Relaxed point defects in InTaO4 (P2/c)

Each is one defect in a periodic cell, named by the atoms that it adds and removes. Nearby atoms may have rearranged, and its site needn't be the most stable one. Unless it was free, the lattice is the bulk crystal's, which may come from another functional.

In in place of one O atom (In17O63Ta16, charge +1), loosely relaxed in r2SCAN:
96
Lattice="9.6847 -5.7991 0.0074 -9.6847 -5.7991 -0.0074 0.2449 -5.7991 -10.3334" pbc="T T T"
O -0.962 -6.625 -10.164
O 4.163 -12.032 -10.137
O -5.67 -12.213 -10.037
O -0.673 -12.292 -9.899
O -5.895 -9.45 -9.793
O -1.09 -9.443 -9.836
O 3.887 -9.362 -9.833
O -0.984 -15.318 -9.749
Ta 5.188 -10.53 -9.103
Ta -0.069 -5.338 -9.085
In -2.245 -13.412 -9.044
Ta -4.666 -10.624 -9.043
Ta 0.195 -10.558 -9.006
In -2.331 -7.833 -9.022
In 2.661 -7.686 -9.049
In 0.935 -14.447 -8.795
In 2.952 -12.911 -8.792
O 1.41 -9.282 -8.287
O -3.454 -9.433 -8.201
O 6.37 -9.349 -8.234
O -3.654 -12.226 -8.076
O 6.095 -12.184 -8.108
O 1.186 -6.465 -8.036
O 1.267 -11.791 -7.777
O 3.967 -11.079 -7.546
O -0.89 -13.798 -7.367
O -5.766 -11.086 -7.442
O -0.987 -11.001 -7.429
O -0.949 -5.302 -7.376
O 3.754 -8.069 -7.231
O -1.103 -8.037 -7.236
O -5.773 -8.067 -7.088
In -7.173 -9.749 -6.566
In 2.56 -9.792 -6.514
Ta 0.124 -12.465 -6.352
In -2.301 -9.737 -6.403
In 7.456 -9.697 -6.438
Ta 0.124 -6.892 -6.353
Ta -4.596 -6.784 -6.42
Ta 4.966 -6.837 -6.45
O 1.379 -13.759 -5.722
O 6.291 -7.996 -5.717
O 1.382 -8.07 -5.635
O -3.385 -7.99 -5.643
O -3.706 -11.022 -5.515
O 6.026 -10.966 -5.481
O 1.145 -5.246 -5.496
O 1.163 -10.948 -5.389
O -5.751 -6.374 -4.851
O -0.987 -12.116 -4.801
O -0.933 -6.406 -4.79
O 3.925 -6.434 -4.82
O -6.033 -9.437 -4.716
O 3.687 -9.404 -4.695
O -1.102 -3.568 -4.685
O -1.14 -9.342 -4.621
Ta -4.768 -10.575 -3.91
Ta 4.903 -10.58 -3.867
In -7.128 -7.713 -3.938
In 2.536 -7.705 -3.854
In 7.342 -7.684 -3.887
Ta 0.11 -4.78 -3.87
Ta 0.083 -10.52 -3.813
In -2.353 -7.643 -3.829
O -3.527 -9.383 -3.115
O 6.152 -9.369 -3.111
O 1.35 -3.594 -3.087
O 1.126 -12.238 -2.975
O 1.363 -9.398 -3.049
O -3.741 -6.36 -2.9
O 1.145 -6.384 -2.907
O 5.993 -6.369 -2.942
O -5.843 -5.21 -2.251
O -0.987 -5.21 -2.267
O 3.871 -5.216 -2.288
O -0.946 -11.03 -2.212
O -6.033 -8.028 -2.106
O -1.254 -7.974 -2.053
O 3.655 -8.026 -2.059
O -1.181 -2.289 -2.149
Ta 4.923 -6.819 -1.369
Ta 0.097 -1.107 -1.421
In -2.347 -9.694 -1.321
Ta -4.821 -6.818 -1.303
Ta 0.057 -6.795 -1.316
In -2.422 -3.959 -1.328
In 2.489 -3.971 -1.28
In 2.449 -9.77 -1.216
O 1.112 -8.178 -0.669
O 6.079 -8.057 -0.532
O -3.564 -8.012 -0.506
O 1.281 -2.269 -0.53
O -8.684 -5.361 -0.282
O -3.788 -5.239 -0.311
O 1.079 -5.245 -0.268
O 6.008 -5.181 -0.347

In in place of one O atom (In17O63Ta16, charge +3), loosely relaxed in r2SCAN:
96
Lattice="9.6847 -5.7991 0.0074 -9.6847 -5.7991 -0.0074 0.2449 -5.7991 -10.3334" pbc="T T T"
O 4.092 -11.991 -10.185
O -0.944 -6.637 -10.15
O -5.685 -12.171 -10.023
O -0.745 -12.297 -9.944
O -0.998 -15.327 -9.751
O -1.063 -9.468 -9.83
O 3.889 -9.338 -9.849
O -5.908 -9.337 -9.719
Ta -0.032 -5.345 -9.173
In -2.332 -13.403 -9.062
Ta 0.217 -10.596 -9.057
Ta 5.14 -10.533 -9.083
In 3.052 -13.167 -8.997
Ta -4.671 -10.623 -9.02
In -2.334 -7.836 -9.014
In 2.667 -7.708 -9.043
In 0.628 -14.357 -8.597
O 1.468 -9.432 -8.264
O -3.439 -9.446 -8.188
O 6.343 -9.356 -8.243
O 1.251 -12.28 -8.083
O -3.654 -12.173 -8.059
O 6.057 -12.208 -8.118
O 1.202 -6.454 -8.077
O 3.954 -11.065 -7.538
O -5.782 -11.058 -7.434
O -0.833 -10.992 -7.4
O -0.893 -5.261 -7.419
O -1.031 -13.751 -7.302
O -5.887 -8.02 -7.179
O -1.09 -8.019 -7.249
O 3.764 -8.038 -7.237
In -7.161 -9.736 -6.537
In 2.628 -9.745 -6.477
In -2.262 -9.734 -6.416
In 7.437 -9.721 -6.448
Ta 0.133 -6.867 -6.369
Ta -4.627 -6.78 -6.43
Ta 4.973 -6.82 -6.427
Ta 0.121 -12.454 -6.303
O 1.342 -13.779 -5.705
O -3.416 -7.988 -5.662
O 6.261 -8.012 -5.707
O 1.395 -8.046 -5.644
O -3.676 -11.013 -5.523
O 1.174 -10.962 -5.462
O 5.994 -10.979 -5.508
O 1.148 -5.221 -5.503
O -5.772 -6.372 -4.858
O -0.978 -12.147 -4.782
O -0.923 -6.418 -4.795
O 3.935 -6.406 -4.813
O -6.004 -9.405 -4.738
O 3.684 -9.39 -4.652
O -1.122 -3.601 -4.672
O -1.118 -9.361 -4.628
Ta -4.748 -10.553 -3.925
Ta 4.905 -10.593 -3.855
In -7.12 -7.724 -3.936
In 7.327 -7.715 -3.889
Ta 0.11 -4.788 -3.865
Ta 0.111 -10.515 -3.805
In -2.339 -7.654 -3.826
In 2.551 -7.684 -3.85
O -3.498 -9.373 -3.119
O 6.158 -9.39 -3.097
O 1.344 -3.594 -3.085
O 1.139 -12.228 -2.998
O 1.336 -9.361 -2.981
O 6.012 -6.362 -2.952
O -3.741 -6.368 -2.9
O 1.15 -6.404 -2.887
O 3.897 -5.195 -2.309
O -0.93 -11.027 -2.219
O -5.844 -5.186 -2.234
O -0.968 -5.247 -2.234
O -6.045 -8.012 -2.103
O -1.175 -2.303 -2.148
O -1.159 -8.031 -2.037
O 3.647 -7.999 -2.031
Ta 0.102 -1.125 -1.464
Ta 4.957 -6.793 -1.383
In -2.373 -9.709 -1.322
Ta -4.839 -6.801 -1.302
Ta 0.069 -6.793 -1.302
In -2.421 -3.98 -1.316
In 2.509 -3.966 -1.294
In 2.466 -9.705 -1.186
O -3.572 -8.01 -0.539
O 6.086 -8.049 -0.525
O 1.275 -2.24 -0.514
O 1.018 -11.093 -0.294
O 1.29 -7.971 -0.303
O -3.809 -5.223 -0.292
O 1.056 -5.206 -0.324
O 5.989 -5.205 -0.335

In in place of one O atom (In17O63Ta16, charge +5), loosely relaxed in r2SCAN:
96
Lattice="9.6847 -5.7991 0.0074 -9.6847 -5.7991 -0.0074 0.2449 -5.7991 -10.3334" pbc="T T T"
O 4.085 -12.011 -10.174
O -0.937 -6.692 -10.134
O -0.809 -12.321 -9.956
O -5.665 -12.173 -10.003
O -0.968 -15.408 -9.755
O -1.082 -9.47 -9.821
O 3.877 -9.356 -9.845
O -6.044 -9.357 -9.641
Ta -0.023 -5.427 -9.185
In 0.253 -13.937 -9.06
In -2.538 -13.304 -9.062
Ta 5.135 -10.547 -9.089
Ta -4.719 -10.6 -9.006
Ta 0.206 -10.555 -9.04
In -2.368 -7.845 -8.995
In 2.687 -7.712 -9.04
In 3.081 -13.17 -8.932
O 1.464 -9.426 -8.254
O 6.329 -9.335 -8.267
O -3.475 -9.438 -8.167
O 1.278 -12.344 -8.108
O 6.056 -12.204 -8.103
O 1.244 -6.432 -8.064
O -3.701 -12.087 -7.981
O 3.934 -11.113 -7.551
O -1.02 -13.778 -7.377
O -5.833 -11.071 -7.417
O -0.8 -11.046 -7.398
O -0.836 -5.232 -7.421
O -1.072 -8.027 -7.263
O 3.772 -8.055 -7.232
O -5.895 -8.071 -7.131
In 2.641 -9.772 -6.477
In 7.434 -9.728 -6.494
In -2.258 -9.768 -6.422
Ta 0.145 -6.882 -6.373
Ta -4.613 -6.792 -6.411
Ta 4.943 -6.834 -6.38
Ta 0.151 -12.527 -6.284
In -6.977 -9.783 -6.299
O 1.381 -13.879 -5.754
O 1.402 -8.062 -5.65
O -3.391 -7.997 -5.667
O 6.259 -8.018 -5.714
O -3.678 -11.018 -5.492
O 1.194 -11.031 -5.475
O 6.007 -10.99 -5.519
O 1.166 -5.197 -5.532
O -5.766 -6.361 -4.856
O -0.95 -12.199 -4.789
O -0.893 -6.405 -4.797
O 3.897 -6.352 -4.803
O 3.709 -9.386 -4.665
O -1.114 -3.565 -4.728
O -1.103 -9.382 -4.645
O -5.908 -9.331 -4.591
Ta -4.676 -10.564 -3.854
Ta 4.924 -10.594 -3.863
In -7.108 -7.684 -3.911
In 2.569 -7.71 -3.867
In 7.316 -7.728 -3.894
Ta 0.112 -4.736 -3.93
Ta 0.121 -10.528 -3.815
In -2.319 -7.652 -3.838
O -3.438 -9.363 -3.095
O 6.171 -9.392 -3.096
O 1.349 -3.587 -3.099
O 1.147 -12.23 -2.995
O 1.341 -9.368 -3
O -3.726 -6.367 -2.899
O 1.184 -6.38 -2.935
O 6.026 -6.375 -2.927
O -0.971 -5.22 -2.271
O 3.917 -5.199 -2.27
O -0.909 -11.035 -2.214
O -5.83 -5.179 -2.232
O -1.173 -2.326 -2.154
O -6.061 -7.998 -2.071
O -1.127 -8.019 -2.029
O 3.639 -8.009 -2.031
Ta 0.094 -1.149 -1.483
Ta 4.942 -6.806 -1.364
Ta 0.076 -6.693 -1.433
In -2.358 -9.713 -1.314
Ta -4.847 -6.791 -1.316
In -2.449 -3.976 -1.303
In 2.507 -3.962 -1.294
In 2.469 -9.702 -1.203
O -3.579 -8.024 -0.563
O 6.053 -8.077 -0.496
O 1.27 -2.233 -0.505
O 1.03 -11.058 -0.252
O 1.301 -7.943 -0.335
O 1.014 -5.204 -0.324
O 6.008 -5.223 -0.316
O -3.813 -5.225 -0.246

In in place of one O atom (In17O63Ta16, charge -1), loosely relaxed in r2SCAN:
96
Lattice="9.6847 -5.7991 0.0074 -9.6847 -5.7991 -0.0074 0.2449 -5.7991 -10.3334" pbc="T T T"
O -0.915 -6.636 -10.206
O 4.154 -12.053 -10.126
O -5.625 -12.285 -10.031
O -0.699 -12.25 -9.925
O -1.199 -15.348 -9.788
O -5.955 -9.626 -9.816
O -1.076 -9.419 -9.848
O 3.873 -9.371 -9.832
In -2.152 -13.486 -9.066
Ta 9.486 -10.986 -9.087
Ta -4.602 -10.681 -9.05
Ta 5.197 -10.518 -9.114
Ta 0.176 -10.563 -9.01
In -2.3 -7.794 -9.038
In 2.62 -7.665 -9.045
In 1.609 -14.951 -8.739
In 2.913 -12.805 -8.694
O 1.42 -9.305 -8.295
O -3.419 -9.436 -8.245
O 6.313 -9.325 -8.193
O -3.557 -12.273 -8.106
O 6.173 -12.107 -8.106
O 1.114 -6.468 -8.09
O 1.231 -11.834 -7.818
O 3.962 -11.062 -7.556
O -5.636 -11.162 -7.475
O -0.978 -10.965 -7.439
O -0.961 -13.815 -7.291
O -0.905 -5.216 -7.307
O 3.761 -8.073 -7.241
O -1.113 -8.004 -7.236
O -5.579 -8.011 -7.149
In 2.559 -9.776 -6.51
Ta 5 -6.85 -6.49
Ta 0.107 -12.519 -6.38
In -7.076 -9.792 -6.406
In -2.288 -9.705 -6.415
In 7.47 -9.64 -6.412
Ta 0.143 -6.848 -6.377
Ta -4.52 -6.741 -6.409
O 1.393 -8.058 -5.669
O 6.298 -7.981 -5.663
O 1.358 -13.65 -5.596
O -3.337 -7.965 -5.615
O -3.687 -11.012 -5.529
O 6.056 -10.89 -5.456
O 1.141 -10.918 -5.441
O 1.162 -5.338 -5.38
O -5.723 -6.351 -4.866
O 3.932 -6.416 -4.855
O -1.008 -12.098 -4.836
O -0.959 -6.397 -4.798
O 3.687 -9.387 -4.69
O -1.086 -3.564 -4.652
O -5.952 -9.38 -4.616
O -1.138 -9.33 -4.63
Ta -4.725 -10.611 -3.903
Ta 4.913 -10.562 -3.864
Ta 0.074 -10.542 -3.855
In -7.103 -7.67 -3.901
In 2.518 -7.669 -3.877
In 7.383 -7.669 -3.858
In -2.309 -7.631 -3.802
Ta 0.108 -4.799 -3.839
O -3.501 -9.393 -3.129
O 1.353 -9.391 -3.106
O 6.147 -9.355 -3.085
O 1.363 -3.599 -3.076
O 1.135 -12.214 -2.99
O -3.734 -6.361 -2.913
O 1.153 -6.384 -2.879
O 5.996 -6.384 -2.92
O -0.991 -11.07 -2.284
O -5.846 -5.239 -2.27
O -0.996 -5.249 -2.252
O 3.868 -5.242 -2.294
O -6.021 -8.043 -2.094
O 3.655 -8.045 -2.088
O -1.172 -2.309 -2.146
O -1.223 -8.009 -2.034
In -2.354 -9.739 -1.374
Ta 4.895 -6.839 -1.353
Ta 0.132 -1.108 -1.4
In 2.419 -9.816 -1.299
Ta -4.793 -6.843 -1.302
Ta 0.089 -6.827 -1.274
In -2.395 -3.959 -1.332
In 2.494 -3.992 -1.285
O 1.193 -8.166 -0.715
O 6.059 -8.072 -0.516
O -3.556 -8.041 -0.526
O 1.304 -2.308 -0.538
O 0.968 -11.185 -0.4
O 5.977 -5.192 -0.372
O -3.761 -5.262 -0.345
O 1.1 -5.257 -0.254

In in place of one O atom (In17O63Ta16, charge -3), loosely relaxed in r2SCAN:
96
Lattice="9.6847 -5.7991 0.0074 -9.6847 -5.7991 -0.0074 0.2449 -5.7991 -10.3334" pbc="T T T"
O 4.088 -12.104 -10.052
O -5.625 -12.231 -10.01
O -0.732 -12.291 -9.925
O -1.023 -9.45 -9.875
O -1.312 -15.485 -9.8
O -5.818 -9.507 -9.84
O 3.797 -9.362 -9.813
Ta 9.373 -11.259 -9.202
In -2.174 -13.567 -9.097
Ta -4.529 -10.615 -9.062
In 2.581 -7.638 -9.095
Ta 0.205 -10.588 -9.01
Ta 5.069 -10.544 -9.025
In -2.141 -7.649 -8.955
In 2.834 -13.237 -8.933
In 1.001 -14.947 -8.395
O 1.415 -9.32 -8.29
O -3.367 -9.387 -8.245
O 6.254 -9.327 -8.189
O -3.515 -12.264 -8.12
O 1.052 -6.526 -8.12
O 6.01 -12.058 -8.027
O 1.232 -11.958 -7.914
O -5.562 -11.085 -7.463
O -0.973 -10.967 -7.445
O 3.902 -10.964 -7.441
O -0.914 -13.853 -7.32
O 3.754 -7.982 -7.278
O -0.949 -5.319 -7.27
O -5.691 -8.002 -7.156
O -1.009 -8.119 -6.965
In 2.565 -9.652 -6.487
Ta 5.034 -6.818 -6.518
Ta 0.131 -12.475 -6.412
In -7.052 -9.817 -6.435
In -2.298 -9.699 -6.398
In 7.445 -9.712 -6.441
Ta -4.638 -6.716 -6.404
Ta 0.116 -6.799 -6.316
O 6.314 -7.987 -5.706
O 1.342 -13.62 -5.586
O 1.454 -7.994 -5.61
O -3.419 -7.944 -5.612
O -3.658 -11.02 -5.503
O 1.145 -10.875 -5.537
O 6.028 -10.903 -5.416
O 1.18 -5.323 -5.277
O -1.005 -12.058 -4.872
O 3.968 -6.411 -4.858
O -5.782 -6.303 -4.817
O 3.713 -9.328 -4.661
O -0.976 -6.366 -4.725
O -1.099 -3.569 -4.707
O -5.936 -9.379 -4.626
O -1.162 -9.293 -4.596
Ta -4.742 -10.624 -3.886
Ta 0.135 -10.457 -3.922
In -7.098 -7.687 -3.91
In 7.383 -7.648 -3.91
Ta 4.897 -10.534 -3.833
In -2.359 -7.628 -3.807
In 2.533 -7.607 -3.82
Ta 0.079 -4.759 -3.807
O 1.196 -12.129 -3.077
O -3.516 -9.405 -3.111
O 1.396 -9.359 -3.08
O 6.157 -9.331 -3.082
O 1.37 -3.565 -3.067
O -3.763 -6.352 -2.901
O 6.015 -6.378 -2.883
O 1.129 -6.356 -2.841
O -0.928 -11.001 -2.419
O 3.839 -5.239 -2.3
O -1.086 -2.383 -2.29
O -5.847 -5.185 -2.22
O -1.025 -5.242 -2.228
O -6.038 -8.019 -2.078
O -1.267 -8.025 -2.028
O 3.645 -8.004 -2.04
Ta 0.139 -1.09 -1.544
In -2.369 -9.84 -1.382
Ta -4.806 -6.822 -1.282
Ta 0.03 -6.836 -1.274
Ta 4.923 -6.828 -1.293
In 2.462 -3.986 -1.275
In -2.381 -3.895 -1.314
In 2.386 -9.806 -1.195
O 1.171 -8.149 -0.702
O 1.254 -2.296 -0.558
O 6.072 -8.065 -0.508
O -3.587 -8.045 -0.542
O 8.374 -6.429 -0.409
O -8.681 -5.454 -0.342
O -3.722 -5.258 -0.346
O 1.077 -5.274 -0.278
O 5.838 -5.166 -0.35

In in place of one O atom (In17O63Ta16, charge +2, atomic moments summing to 0.8 μB), loosely relaxed in r2SCAN:
96
Lattice="9.6847 -5.7991 0.0074 -9.6847 -5.7991 -0.0074 0.2449 -5.7991 -10.3334" pbc="T T T"
O 4.115 -12.019 -10.172
O -0.94 -6.615 -10.145
O -5.678 -12.189 -10.028
O -0.687 -12.348 -9.897
O -1.008 -15.321 -9.752
O -1.079 -9.476 -9.829
O -5.875 -9.374 -9.762
O 3.879 -9.355 -9.837
In -2.317 -13.418 -9.055
Ta 5.151 -10.546 -9.093
Ta -0.032 -5.316 -9.124
Ta -4.661 -10.624 -9.027
Ta 0.209 -10.593 -9.024
In -2.32 -7.834 -9.019
In 2.664 -7.7 -9.038
In 3.086 -13.137 -8.889
In 0.719 -14.32 -8.731
O 1.449 -9.392 -8.262
O -3.442 -9.441 -8.191
O 6.337 -9.363 -8.235
O -3.655 -12.195 -8.061
O 6.071 -12.207 -8.113
O 1.205 -6.449 -8.055
O 1.226 -12.112 -7.966
O 3.95 -11.097 -7.541
O -5.783 -11.069 -7.445
O -0.908 -10.987 -7.401
O -0.917 -5.276 -7.4
O -0.988 -13.776 -7.33
O 3.761 -8.054 -7.233
O -1.089 -8.025 -7.248
O -5.794 -8.075 -7.086
In -7.183 -9.735 -6.565
In 2.612 -9.77 -6.487
In -2.279 -9.729 -6.403
In 7.447 -9.704 -6.446
Ta 0.13 -6.875 -6.363
Ta -4.599 -6.776 -6.411
Ta 4.965 -6.822 -6.432
Ta 0.114 -12.465 -6.329
O 1.354 -13.774 -5.715
O 6.269 -7.999 -5.709
O 1.391 -8.055 -5.646
O -3.381 -7.979 -5.642
O -3.698 -11.009 -5.521
O 1.164 -10.959 -5.45
O 6.015 -10.965 -5.487
O 1.144 -5.225 -5.507
O -0.991 -12.121 -4.787
O -5.76 -6.367 -4.847
O -0.928 -6.406 -4.798
O 3.925 -6.418 -4.815
O -6.033 -9.428 -4.724
O 3.69 -9.394 -4.671
O -1.113 -3.573 -4.68
O -1.123 -9.345 -4.62
Ta -4.763 -10.558 -3.917
Ta 4.906 -10.582 -3.852
In -7.125 -7.721 -3.942
In 2.539 -7.694 -3.854
In 7.334 -7.694 -3.886
Ta 0.107 -4.777 -3.873
Ta 0.1 -10.521 -3.818
In -2.337 -7.641 -3.817
O -3.516 -9.372 -3.118
O 6.158 -9.374 -3.1
O 1.34 -3.591 -3.081
O 1.133 -12.235 -2.99
O 1.356 -9.385 -3.024
O -3.742 -6.361 -2.895
O 1.145 -6.39 -2.913
O 6.005 -6.356 -2.949
O -0.989 -5.228 -2.265
O 3.882 -5.204 -2.295
O -0.929 -11.022 -2.214
O -5.843 -5.191 -2.236
O -6.046 -8.018 -2.103
O 3.664 -8.019 -2.061
O -1.176 -2.287 -2.141
O -1.207 -8.004 -2.041
Ta 4.941 -6.806 -1.381
Ta 0.101 -1.108 -1.439
In -2.365 -9.707 -1.327
Ta -4.837 -6.809 -1.302
Ta 0.068 -6.788 -1.322
In -2.42 -3.966 -1.32
In 2.493 -3.967 -1.285
In 2.459 -9.727 -1.201
O 1.226 -8.056 -0.523
O -3.578 -8.017 -0.529
O 6.091 -8.046 -0.528
O 1.276 -2.245 -0.51
O 1.017 -11.109 -0.282
O -3.792 -5.238 -0.297
O 1.044 -5.215 -0.312
O 5.993 -5.196 -0.337

In in place of one O atom (In17O63Ta16, charge +4, atomic moments summing to 0.6 μB), loosely relaxed in r2SCAN:
96
Lattice="9.6847 -5.7991 0.0074 -9.6847 -5.7991 -0.0074 0.2449 -5.7991 -10.3334" pbc="T T T"
O 4.078 -12.008 -10.178
O -0.926 -6.645 -10.119
O -5.678 -12.167 -10.019
O -0.714 -12.398 -9.899
O -1.042 -15.368 -9.763
O -1.079 -9.496 -9.822
O 3.875 -9.349 -9.841
O -5.963 -9.345 -9.691
Ta -0.021 -5.346 -9.166
In -2.438 -13.374 -9.056
Ta 5.13 -10.545 -9.085
In 3.078 -13.184 -8.951
Ta -4.689 -10.613 -9.016
Ta 0.222 -10.585 -9.043
In -2.339 -7.84 -9.007
In 2.676 -7.701 -9.038
In 0.423 -14.112 -8.901
O 1.46 -9.422 -8.26
O -3.451 -9.445 -8.181
O 6.32 -9.353 -8.239
O 1.29 -12.279 -8.077
O 6.049 -12.217 -8.115
O 1.228 -6.421 -8.067
O -3.685 -12.139 -8.027
O 3.942 -11.096 -7.54
O -5.811 -11.059 -7.427
O -0.817 -11.026 -7.396
O -0.867 -5.237 -7.412
O -1.035 -13.76 -7.33
O -1.078 -8.021 -7.258
O 3.762 -8.046 -7.232
O -5.889 -8.061 -7.145
In 2.63 -9.765 -6.479
In 7.436 -9.719 -6.462
In -7.059 -9.759 -6.398
In -2.258 -9.753 -6.422
Ta 0.14 -6.871 -6.377
Ta -4.617 -6.788 -6.419
Ta 4.956 -6.828 -6.403
Ta 0.139 -12.497 -6.299
O 1.367 -13.845 -5.744
O 1.397 -8.053 -5.652
O -3.4 -7.995 -5.668
O 6.255 -8.013 -5.701
O -3.679 -11.015 -5.51
O 1.186 -11.003 -5.463
O 6.004 -10.991 -5.514
O 1.157 -5.204 -5.518
O -5.769 -6.369 -4.858
O -0.955 -12.177 -4.784
O -0.906 -6.41 -4.798
O 3.911 -6.376 -4.812
O -5.958 -9.367 -4.652
O 3.699 -9.392 -4.666
O -1.121 -3.583 -4.688
O -1.111 -9.373 -4.639
Ta -4.712 -10.563 -3.888
Ta 4.916 -10.594 -3.862
In -7.119 -7.7 -3.921
In 2.562 -7.702 -3.865
In 7.325 -7.715 -3.885
Ta 0.109 -4.764 -3.895
Ta 0.114 -10.523 -3.811
In -2.328 -7.652 -3.837
O -3.472 -9.364 -3.112
O 6.168 -9.392 -3.1
O 1.344 -3.592 -3.092
O 1.141 -12.229 -2.989
O 1.34 -9.364 -2.998
O -3.734 -6.369 -2.902
O 1.167 -6.396 -2.919
O 6.018 -6.365 -2.937
O 3.904 -5.197 -2.286
O -0.925 -11.027 -2.219
O -5.837 -5.183 -2.239
O -0.97 -5.237 -2.245
O -6.056 -8.006 -2.086
O -1.177 -2.302 -2.136
O -1.15 -8.021 -2.038
O 3.656 -8.01 -2.046
Ta 0.097 -1.123 -1.458
Ta 4.944 -6.799 -1.371
Ta 0.078 -6.749 -1.378
In -2.379 -9.712 -1.327
Ta -4.844 -6.795 -1.312
In -2.436 -3.97 -1.312
In 2.505 -3.96 -1.291
In 2.475 -9.703 -1.204
O 6.075 -8.056 -0.51
O -3.582 -8.015 -0.549
O 1.273 -2.23 -0.505
O 1.324 -7.945 -0.367
O 1.019 -11.059 -0.278
O -3.807 -5.225 -0.273
O 1.022 -5.198 -0.332
O 5.986 -5.213 -0.326

In in place of one O atom (In17O63Ta16, charge -2, atomic moments summing to 0.8 μB), loosely relaxed in r2SCAN:
96
Lattice="9.6847 -5.7991 0.0074 -9.6847 -5.7991 -0.0074 0.2449 -5.7991 -10.3334" pbc="T T T"
O 4.097 -12.094 -10.062
O -5.63 -12.221 -10.012
O -0.733 -12.271 -9.932
O -1.028 -9.408 -9.85
O -1.246 -15.454 -9.765
O -5.84 -9.488 -9.826
O 3.818 -9.362 -9.819
Ta -0.29 -5.474 -9.155
In -2.186 -13.532 -9.085
Ta -4.554 -10.607 -9.057
In 2.598 -7.648 -9.089
In 2.816 -13.211 -8.983
Ta 0.209 -10.578 -9.012
Ta 5.089 -10.54 -9.037
In -2.173 -7.671 -8.985
In 0.96 -14.846 -8.402
O 1.422 -9.317 -8.283
O -3.378 -9.376 -8.249
O 6.274 -9.331 -8.197
O -3.533 -12.242 -8.107
O 6.041 -12.099 -8.055
O 1.069 -6.531 -8.098
O 1.254 -11.923 -7.904
O -5.585 -11.08 -7.452
O 3.94 -10.968 -7.451
O -0.965 -10.972 -7.445
O -0.886 -13.85 -7.334
O 3.754 -7.989 -7.271
O -0.943 -5.307 -7.273
O -5.743 -7.985 -7.178
O -1.055 -8.1 -7.041
In -7.075 -9.809 -6.452
In 2.579 -9.672 -6.488
Ta 5.024 -6.816 -6.501
Ta 0.15 -12.458 -6.398
In -2.3 -9.709 -6.408
In 7.436 -9.711 -6.435
Ta -4.642 -6.74 -6.421
Ta 0.111 -6.832 -6.308
O 6.314 -7.987 -5.71
O 1.359 -13.627 -5.6
O -3.434 -7.968 -5.623
O 1.431 -8.018 -5.607
O -3.661 -11.021 -5.499
O 1.152 -10.876 -5.513
O 6.024 -10.924 -5.432
O 1.167 -5.327 -5.32
O -0.997 -12.069 -4.866
O 3.96 -6.416 -4.849
O -5.772 -6.321 -4.826
O 3.714 -9.342 -4.661
O -0.981 -6.384 -4.733
O -1.097 -3.572 -4.705
O -5.95 -9.388 -4.645
O -1.157 -9.3 -4.615
Ta -4.744 -10.613 -3.887
Ta 0.122 -10.467 -3.901
In -7.099 -7.688 -3.909
In 7.38 -7.656 -3.909
Ta 4.906 -10.549 -3.84
In -2.37 -7.648 -3.814
In 2.54 -7.631 -3.819
Ta 0.086 -4.768 -3.821
O 1.184 -12.143 -3.061
O -3.515 -9.411 -3.098
O 1.387 -9.366 -3.071
O 6.159 -9.344 -3.085
O 1.366 -3.572 -3.076
O -3.756 -6.359 -2.899
O 1.132 -6.362 -2.861
O 6.006 -6.388 -2.896
O -0.939 -11.008 -2.391
O 3.844 -5.241 -2.296
O -1.104 -2.367 -2.269
O -5.846 -5.193 -2.227
O -1.015 -5.232 -2.236
O -6.031 -8.022 -2.079
O -1.261 -8.024 -2.036
O 3.655 -8.014 -2.033
Ta 0.134 -1.1 -1.523
In -2.353 -9.817 -1.347
Ta -4.807 -6.819 -1.283
Ta 0.028 -6.83 -1.287
Ta 4.926 -6.827 -1.304
In 2.469 -3.984 -1.28
In -2.38 -3.903 -1.309
In 2.384 -9.814 -1.195
O 1.178 -8.135 -0.703
O 1.266 -2.295 -0.553
O 6.081 -8.057 -0.492
O -3.579 -8.035 -0.533
O 5.864 -5.171 -0.35
O 8.379 -6.463 -0.338
O -8.701 -5.443 -0.335
O 1.077 -5.264 -0.28
O -3.736 -5.244 -0.339
